Relaxed point defects in Ga2O3 (R-3c)

Each is one defect in a periodic cell, named by the atoms that it adds and removes. Nearby atoms may have rearranged, and its site needn't be the most stable one. Unless it was free, the lattice is the bulk crystal's, which may come from another functional.

One Ga vacancy (Ga31O48, net moment 1 μB), relaxed in r2SCAN:
79
Lattice="4.9846 8.6336 0 4.9846 -8.6336 0 0 5.7557 -8.9614" pbc="T T T"
Ga 7.395 4.116 -8.827
Ga 4.911 0.044 -8.726
Ga 2.427 4.317 -8.631
Ga 4.94 8.601 -8.647
O 5.717 1.548 -7.851
O 8.392 2.865 -7.852
O 0.766 3.981 -7.915
O 5.749 4.179 -7.864
O 6.042 7.141 -7.857
O 3.171 8.44 -7.851
O 5.796 -1.417 -7.762
O 3.205 -0.189 -7.835
O 3.462 2.856 -7.85
O 3.213 5.89 -7.834
O 5.707 10.095 -7.846
O 4.896 -2.404 -7.567
Ga 7.463 1.411 -7.003
Ga 2.426 1.459 -7.013
Ga 4.995 5.743 -7.03
Ga 4.962 11.672 -6.451
Ga 4.961 2.854 -6.431
Ga 2.459 7.112 -6.369
Ga 7.494 7.294 -6.299
O 6.542 5.766 -5.685
O 6.706 0.106 -5.607
O 3.973 1.442 -5.597
O 6.677 2.726 -5.599
O 1.718 2.752 -5.6
O 4.243 4.449 -5.622
O 4.25 7.072 -5.612
O 6.676 8.807 -5.57
O 3.985 10.1 -5.624
O 4.133 -1.46 -5.456
O 9.128 4.402 -5.528
O 1.602 5.768 -5.458
Ga 2.498 4.305 -4.774
Ga 7.445 4.305 -4.797
Ga 4.94 8.671 -4.778
Ga 4.973 0.034 -4.744
Ga 4.958 -2.884 -4.417
Ga 2.46 1.445 -4.174
Ga 7.462 1.445 -4.208
Ga 4.977 5.78 -4.197
O 5.959 -4.324 -3.359
O 3.248 -3.008 -3.368
O 8.435 0 -3.364
O 3.244 2.997 -3.355
O 5.943 4.324 -3.415
O 5.728 7.337 -3.361
O 5.717 -1.293 -3.331
O 3.428 0.052 -3.281
O 0.719 1.309 -3.341
O 5.738 1.313 -3.344
O 8.193 2.972 -3.325
O 3.291 5.609 -3.318
Ga 4.963 -5.736 -2.599
Ga 7.461 -1.467 -2.636
Ga 2.492 -1.454 -2.55
Ga 4.978 2.897 -2.55
Ga 2.457 4.284 -1.967
Ga 7.471 4.348 -2.015
Ga 4.988 -0.035 -1.948
Ga 4.953 8.625 -1.916
O 6.635 -2.793 -1.174
O 6.456 2.932 -1.168
O 6.716 5.874 -1.187
O 4.195 -4.466 -1.128
O 3.974 -1.423 -1.094
O 1.686 -0.115 -1.071
O 9.155 1.543 -1.082
O 4.271 1.552 -1.1
O 1.487 2.835 -1.106
O 4.185 4.17 -1.112
O 3.958 7.18 -1.1
O 6.751 -0.132 -1.042
Ga 2.541 1.419 -0.361
Ga 7.396 1.541 -0.39
Ga 4.901 -2.888 -0.31
Ga 5.013 5.718 -0.296
